Relaxed structures: R-3c LaAlO3(01-12) on Fd-3m Si(100)

1 cell of LaAlO3(01-12) on 2 of Si(100), with [2-1-10] along [001]; the film is strained by +1.7% and +1.5% in the plane and −0.9% along its normal. The learned potential PET-MAD placed the film on the substrate, for up to three pairs of terminations. DFT then relaxed up to 6 Å on each side of the interface, with the rest of the substrate held and the rest of the film rigid, and the same atoms of each slab alone.

The interface (10 Al, 4 H, 10 La, 30 O and 34 Si atoms), relaxed in r2SCAN+rVV10:
88
Lattice="3.8403 3.8403 0 -3.8403 3.8403 0 0 0 57.6" pbc="T T F"
H -1.918 5.5 7.245
H 1.923 5.5 7.245
H -1.926 3.691 8.395
H 1.915 3.691 8.395
Si -1.92 2.223 8.619
Si 1.92 2.223 8.619
Si -0.001 1.895 9.91
Si -0.001 5.736 9.91
Si 0 3.818 11.267
Si 0 7.658 11.267
Si -1.921 3.842 12.623
Si 1.92 3.842 12.623
Si -1.92 1.92 13.977
Si 1.92 1.92 13.977
Si 0 1.92 15.335
Si 0 5.76 15.335
Si 0 0 16.693
Si 0 3.84 16.693
Si -1.92 3.84 18.051
Si 1.92 3.84 18.051
Si -1.92 1.92 19.408
Si 1.92 1.92 19.408
Si 0 1.92 20.766
Si 0 5.76 20.766
Si 0 0 22.124
Si 0 3.84 22.124
Si -1.92 3.84 23.482
Si 1.92 3.84 23.482
Si -1.92 1.92 24.839
Si 1.92 1.92 24.839
Si 0.002 5.763 26.147
Si -0.004 1.915 26.249
Si 0.012 3.912 27.547
Si 0.004 7.605 27.567
Si 1.913 3.722 28.936
Si -1.905 3.833 28.918
Si -1.258 1.848 30.133
Si 1.315 1.846 30.327
O -1.986 2.026 31.608
La -0.045 4.194 31.922
O -1.894 4.132 33.442
Al -1.939 2.197 33.497
O -0.035 2.256 33.495
O -0.088 5.99 33.55
Al 1.827 2.166 33.627
O 1.79 4.073 33.625
La -0.061 0.238 35.294
O 1.776 2.047 35.43
O -1.927 2.3 35.37
La -0.068 4.086 35.453
O 1.958 4.103 37.116
O -0.066 5.927 37.17
Al -1.994 2.175 37.261
Al 1.858 2.18 37.277
O -0.068 2.281 37.368
O -2.087 4.097 37.395
La -0.074 0.256 39.127
O 1.963 2.325 39.127
La -0.063 4.104 39.127
O 1.736 5.877 39.129
O -0.073 2.084 40.888
O -1.889 4.105 40.862
Al -1.993 2.185 41
Al 1.847 2.185 41
O 1.746 4.104 41.138
O -0.075 6.129 41.112
La -0.07 0.271 42.871
O 1.728 2.044 42.872
O -1.884 2.332 42.87
La -0.082 4.104 42.871
O 1.944 4.113 44.606
O -0.08 5.931 44.631
Al -2.001 2.192 44.743
Al 1.84 2.193 44.743
O -0.082 2.296 44.856
O -2.102 4.112 44.882
O 1.98 2.352 46.543
La -0.087 4.129 46.571
La -0.076 0.301 46.715
O 1.718 5.888 46.678
Al 1.859 2.225 48.297
O -0.024 2.219 48.374
O -1.95 4.174 48.358
Al -2.101 2.105 48.611
O 1.718 4.04 48.638
O -0.163 5.959 48.629
La -0.296 3.903 50.111
O -1.786 2.425 50.376

The strained slab of R-3c LaAlO3(01-12) alone (10 Al, 10 La and 30 O atoms), relaxed in r2SCAN+rVV10:
50
Lattice="3.8403 3.8403 0 -3.8403 3.8403 0 0 0 32" pbc="T T F"
O 1.616 5.752 6.614
La 0.107 4.251 6.892
O -1.87 4.174 8.338
Al -1.913 2.242 8.374
O 0.021 2.259 8.358
O -0.117 5.99 8.633
Al 1.842 2.148 8.701
O 1.817 4.036 8.653
La -0.07 0.23 10.282
O -1.861 2.328 10.311
La -0.056 4.084 10.424
O 1.712 2.003 10.455
O 1.952 4.1 12.095
O -0.062 5.927 12.134
Al -1.983 2.177 12.237
Al 1.848 2.166 12.277
O -0.069 2.272 12.366
O -2.089 4.088 12.392
La -0.076 0.247 14.124
O 1.962 2.316 14.124
La -0.065 4.095 14.125
O 1.734 5.868 14.126
O -0.074 2.075 15.885
O -1.89 4.096 15.859
Al -1.995 2.176 15.997
Al 1.845 2.176 15.997
O 1.744 4.095 16.136
O -0.076 6.12 16.109
La -0.072 0.262 17.868
O 1.727 2.035 17.869
O -1.886 2.323 17.868
La -0.083 4.095 17.868
O 1.943 4.104 19.603
O -0.082 5.922 19.629
Al -2.003 2.183 19.741
Al 1.838 2.183 19.74
O -0.084 2.287 19.853
O -2.103 4.103 19.879
O 1.979 2.343 21.54
La -0.089 4.12 21.568
La -0.078 0.292 21.712
O 1.717 5.879 21.675
Al 1.858 2.216 23.294
O -0.026 2.21 23.372
O -1.952 4.165 23.355
O 1.716 4.031 23.635
Al 1.738 5.936 23.608
O -0.164 5.95 23.626
La -0.298 3.894 25.108
O -1.787 2.416 25.374
